Relaxed surfaces of YNiBC (P4/nmm)

Miller indices refer to the conventional cell with roughly a = 3.6 Å, c = 7.5 Å. A slab's termination, or an adsorbate's site, needn't be the most stable one. Unless it was free, the lattice is the bulk crystal's, which may come from another functional.

A (111) slab (8 B, 8 C, 8 Ni and 8 Y atoms), relaxed in RPBE:
32
Lattice="5.1069 0 0 2.5534 8.045 0 0 0 24.2767" pbc="T T F"
B 2.553 7.904 7.907
Y 2.553 1.16 8.145
C 5.107 1.298 8.056
Ni 3.807 6.431 8.604
Ni 6.407 6.431 8.604
C 2.553 3.485 8.833
Y 5.107 3.58 8.886
B 2.553 4.889 9.322
B 5.107 7.127 10.022
Y 5.107 0.392 10.562
C 2.553 0.494 10.559
Ni 3.827 5.592 10.933
Ni 6.386 5.592 10.933
C 5.107 2.739 11.264
Y 2.553 2.791 11.336
B 5.107 4.155 11.777
B 2.553 6.262 12.5
Y 5.107 7.626 12.941
C 2.553 7.678 13.013
Ni 3.833 4.825 13.344
Ni 6.381 4.825 13.344
C 2.553 1.878 13.718
Y 5.107 1.98 13.715
B 2.553 3.29 14.254
B 5.107 5.527 14.955
Y 2.553 6.836 15.39
C 5.107 6.932 15.443
Ni 3.854 3.986 15.673
Ni 6.36 3.986 15.673
Y 2.553 1.212 16.132
C 5.107 1.074 16.221
B 5.107 2.512 16.37

A (111) slab with O added as an adsorbate (16 B, 16 C, 16 Ni, 1 O and 16 Y atoms), relaxed in RPBE with the first 32 atoms held:
65
Lattice="2.5534 8.045 0 -10.2138 0 0 0 0 24.2767" pbc="T T F"
B -7.66 7.904 6.657
B -2.553 7.904 6.657
C -5.107 1.298 6.806
C 0 1.298 6.806
Y -7.66 1.16 6.895
Y -2.553 1.16 6.895
Ni -6.407 6.431 7.354
Ni -3.807 6.431 7.354
Ni -1.3 6.431 7.354
Ni 1.3 6.431 7.354
C -7.66 3.485 7.583
C -2.553 3.485 7.583
Y -5.107 3.58 7.636
Y 0 3.58 7.636
B -7.66 4.889 8.072
B -2.553 4.889 8.072
B -5.107 7.127 8.772
B 0 7.127 8.772
Y -5.107 0.392 9.312
Y 0 0.392 9.312
C -7.66 0.494 9.309
C -2.553 0.494 9.309
Ni -6.386 5.592 9.683
Ni -3.827 5.592 9.683
Ni -1.279 5.592 9.683
Ni 1.279 5.592 9.683
C -5.107 2.739 10.014
C 0 2.739 10.014
Y -7.66 2.791 10.086
Y -2.553 2.791 10.086
B -5.107 4.155 10.527
B 0 4.155 10.527
B -7.658 6.265 11.236
B -2.553 6.261 11.25
Y -5.106 7.632 11.698
Y -0.009 7.625 11.678
C -7.663 7.678 11.751
C -2.561 7.679 11.759
Ni -6.371 4.83 12.082
Ni -3.825 4.832 12.088
Ni -1.268 4.81 12.09
Ni 1.282 4.824 12.095
C -7.672 1.89 12.497
C -2.563 1.87 12.458
Y -5.107 1.986 12.465
Y -0.013 1.975 12.498
B -7.627 3.322 12.961
B -2.549 3.279 12.995
B -5.064 5.541 13.7
B 0.014 5.517 13.709
Y -2.561 6.818 14.138
Y -7.68 6.855 14.119
C -5.117 6.938 14.198
C -0.023 6.928 14.158
Ni -6.269 3.996 14.383
Ni -3.808 3.971 14.424
Ni -1.221 3.97 14.4
Ni -8.882 4.069 14.402
C -0.097 1.053 14.877
Y -7.651 1.242 14.928
Y -2.572 1.179 14.873
C -5.117 1.06 14.985
B -5.023 2.496 15.117
B 0.241 2.389 15.391
O -8.947 2.999 16.061

A (111) slab with O added as an adsorbate (16 B, 16 C, 16 Ni, 1 O and 16 Y atoms), relaxed in RPBE with the first 32 atoms held:
65
Lattice="2.5534 8.045 0 -10.2138 0 0 0 0 24.2767" pbc="T T F"
B -7.66 7.904 6.657
B -2.553 7.904 6.657
C -5.107 1.298 6.806
C 0 1.298 6.806
Y -7.66 1.16 6.895
Y -2.553 1.16 6.895
Ni -6.407 6.431 7.354
Ni -3.807 6.431 7.354
Ni -1.3 6.431 7.354
Ni 1.3 6.431 7.354
C -7.66 3.485 7.583
C -2.553 3.485 7.583
Y -5.107 3.58 7.636
Y 0 3.58 7.636
B -7.66 4.889 8.072
B -2.553 4.889 8.072
B -5.107 7.127 8.772
B 0 7.127 8.772
Y -5.107 0.392 9.312
Y 0 0.392 9.312
C -7.66 0.494 9.309
C -2.553 0.494 9.309
Ni -6.386 5.592 9.683
Ni -3.827 5.592 9.683
Ni -1.279 5.592 9.683
Ni 1.279 5.592 9.683
C -5.107 2.739 10.014
C 0 2.739 10.014
Y -7.66 2.791 10.086
Y -2.553 2.791 10.086
B -5.107 4.155 10.527
B 0 4.155 10.527
B -7.663 6.264 11.244
B -2.551 6.269 11.245
Y -5.107 7.637 11.677
Y 0 7.627 11.684
C -7.664 7.682 11.748
C -2.551 7.685 11.756
Ni -6.386 4.814 12.088
Ni -3.826 4.814 12.089
Ni -1.273 4.822 12.086
Ni 1.271 4.822 12.086
C -7.654 1.892 12.483
C -2.564 1.888 12.486
Y -5.107 1.981 12.512
Y -0.003 1.987 12.464
B -7.646 3.306 13.023
B -2.57 3.303 13.027
B -5.108 5.565 13.627
B -0.002 5.519 13.695
Y -7.66 6.809 14.112
Y -2.554 6.811 14.119
C -5.11 6.952 14.144
C 0.008 6.927 14.17
Ni -1.226 3.965 14.414
Ni 1.223 3.965 14.414
Ni -6.357 4.072 14.425
Ni -3.855 4.078 14.428
Y -7.686 1.174 14.867
Y -2.531 1.168 14.869
C -5.105 1.011 14.982
C -0.001 1.036 14.97
B -0.002 2.471 15.135
B -5.107 2.366 15.465
O -5.104 3.587 16.015

A (111) slab (16 B, 16 C, 16 Ni and 16 Y atoms), relaxed in RPBE with the first 32 atoms held:
64
Lattice="2.5534 8.045 0 -10.2138 0 0 0 0 24.2767" pbc="T T F"
B -7.66 7.904 6.657
B -2.553 7.904 6.657
C -5.107 1.298 6.806
C 0 1.298 6.806
Y -7.66 1.16 6.895
Y -2.553 1.16 6.895
Ni -6.407 6.431 7.354
Ni -3.807 6.431 7.354
Ni -1.3 6.431 7.354
Ni 1.3 6.431 7.354
C -7.66 3.485 7.583
C -2.553 3.485 7.583
Y -5.107 3.58 7.636
Y 0 3.58 7.636
B -7.66 4.889 8.072
B -2.553 4.889 8.072
B -5.107 7.127 8.772
B 0 7.127 8.772
Y -5.107 0.392 9.312
Y 0 0.392 9.312
C -7.66 0.494 9.309
C -2.553 0.494 9.309
Ni -6.386 5.592 9.683
Ni -3.827 5.592 9.683
Ni -1.279 5.592 9.683
Ni 1.279 5.592 9.683
C -5.107 2.739 10.014
C 0 2.739 10.014
Y -7.66 2.791 10.086
Y -2.553 2.791 10.086
B -5.107 4.155 10.527
B 0 4.155 10.527
B -7.659 6.259 11.249
B -2.552 6.259 11.249
Y -5.106 7.624 11.69
Y 0 7.624 11.69
C -7.66 7.675 11.761
C -2.554 7.676 11.762
Ni -6.38 4.822 12.092
Ni -3.832 4.823 12.093
Ni -1.274 4.823 12.092
Ni 1.275 4.823 12.094
C -7.662 1.876 12.469
C -2.554 1.877 12.47
Y -5.108 1.979 12.464
Y 0 1.979 12.463
B -7.661 3.287 13.006
B -2.555 3.289 13.007
B -5.107 5.519 13.706
B -0.001 5.518 13.709
Y -7.66 6.829 14.138
Y -2.554 6.833 14.139
C -5.106 6.926 14.189
C 0.001 6.927 14.189
Ni -6.364 3.981 14.424
Ni -3.855 3.983 14.425
Ni -1.259 3.983 14.427
Ni 1.249 3.978 14.426
Y -7.663 1.207 14.88
Y -2.554 1.206 14.88
C -5.109 1.07 14.974
C -0.003 1.067 14.968
B -5.106 2.51 15.119
B 0 2.506 15.117
